Relaxed surfaces of TiRu (Pm-3m)

Miller indices refer to the conventional cell with roughly a = 3.1 Å. A slab's termination, or an adsorbate's site, needn't be the most stable one. Unless it was free, the lattice is the bulk crystal's, which may come from another functional.

A (221) slab (15 Ru and 15 Ti atoms), relaxed in r2SCAN with the first 12 atoms held:
30
Lattice="4.3364 0 0 2.1682 6.5046 0 0 0 29.5205" pbc="T T F"
Ru 2.168 0 11.949
Ti 4.336 1.445 12.461
Ru 2.168 2.891 12.972
Ti 4.336 4.336 13.483
Ru 2.168 5.782 13.994
Ti 2.168 0.723 14.505
Ru 4.336 2.168 15.016
Ti 2.168 3.614 15.527
Ru 4.336 5.059 16.038
Ti 0 0 16.549
Ru 2.168 1.445 17.06
Ti 4.336 2.891 17.571
Ti 4.336 0.04 7.513
Ru 2.168 1.424 8.033
Ti 4.336 2.966 8.33
Ru 2.168 4.401 8.938
Ti 4.336 5.776 9.343
Ru 4.336 0.733 9.911
Ti 2.168 2.168 10.385
Ru 4.336 3.59 10.917
Ti 2.168 5.05 11.427
Ru 2.168 4.346 18.084
Ti 4.336 5.784 18.628
Ru 4.336 0.727 19.096
Ti 2.168 2.171 19.637
Ru 4.336 3.618 20.107
Ti 2.168 5.018 20.666
Ru 4.336 6.488 21.001
Ti 4.336 1.445 21.556
Ru 2.168 2.808 21.944
